Relaxed point defects in PtAl2Ta3Ir2Sb (I-4m2)

Each is one defect in a periodic cell, named by the atoms that it adds and removes. Nearby atoms may have rearranged, and its site needn't be the most stable one. Unless it was free, the lattice is the bulk crystal's, which may come from another functional.

One Pt vacancy (Al18Ir18Pt8Sb9Ta27), relaxed in r2SCAN:
80
Lattice="-6.4566 -6.4566 -9.1046 -6.4566 6.4566 -9.1046 6.4566 6.4566 -9.1046" pbc="T T T"
Ta -6.457 4.312 -22.764
Sb -4.3 6.457 -22.791
Ir -10.771 2.137 -21.19
Ir -2.142 2.137 -21.19
Ir -6.457 2.153 -21.214
Ir -2.153 6.457 -21.213
Ta -8.609 2.156 -19.689
Ta -4.304 2.156 -19.689
Al -6.457 4.308 -19.731
Al -2.13 4.284 -19.733
Ta -4.301 6.457 -19.7
Al -2.13 8.629 -19.733
Pt -8.634 0 -18.199
Pt -4.28 0 -18.199
Pt -4.303 4.303 -18.209
Ta -10.954 0 -16.857
Ta -1.959 0 -16.857
Ta -6.457 0 -16.728
Al -8.629 2.13 -16.686
Al -4.284 2.13 -16.686
Al 0 2.157 -16.694
Ta -6.457 4.301 -16.718
Ta -2.156 4.304 -16.73
Al -4.308 6.457 -16.687
Al 0 6.457 -16.697
Ta -2.156 8.609 -16.73
Al 0 10.756 -16.694
Ir -2.137 2.142 -15.229
Ir -6.457 2.153 -15.205
Ir -2.153 6.457 -15.205
Ir -2.137 10.771 -15.229
Ta -8.615 -2.158 -13.657
Ta -4.298 -2.158 -13.657
Sb -6.457 0 -13.657
Sb -2.156 0 -13.686
Ta 0 2.145 -13.659
Ta -8.615 2.158 -13.657
Ta -4.298 2.158 -13.657
Sb -2.162 4.295 -13.657
Sb 2.162 4.295 -13.657
Ta -4.312 6.457 -13.655
Ta 0 6.457 -13.657
Sb -2.162 8.618 -13.657
Sb 2.162 8.618 -13.657
Sb -6.457 4.3 -13.628
Ir -4.304 0 -12.109
Ir 0 0 -12.116
Ir -4.315 4.319 -12.085
Ir 0 4.303 -12.109
Ir 4.315 4.319 -12.085
Al -4.327 -2.173 -10.628
Ta -6.457 0 -10.586
Ta -2.156 0 -10.596
Al 0 2.149 -10.627
Al -4.327 2.173 -10.628
Ta -2.152 4.301 -10.584
Ta 2.152 4.301 -10.584
Al -4.299 6.457 -10.62
Al 0 6.457 -10.617
Al 4.299 6.457 -10.62
Ta -6.457 -4.497 -10.457
Ta -6.457 4.497 -10.457
Pt -6.457 -2.177 -9.115
Pt -2.154 -2.154 -9.105
Pt -6.457 2.177 -9.115
Pt -2.154 2.154 -9.105
Pt 2.154 2.154 -9.105
Ta -4.301 -2.152 -7.625
Al -2.149 0 -7.582
Ta -4.301 2.152 -7.625
Ta 0 2.156 -7.614
Al -2.173 4.327 -7.581
Al 2.173 4.327 -7.581
Ir -4.319 -4.315 -6.124
Ir -4.303 0 -6.1
Ir 0 0 -6.093
Ir -4.319 4.315 -6.124
Ir 0 4.304 -6.101
Ta -2.145 0 -4.55
Sb 0 2.156 -4.523
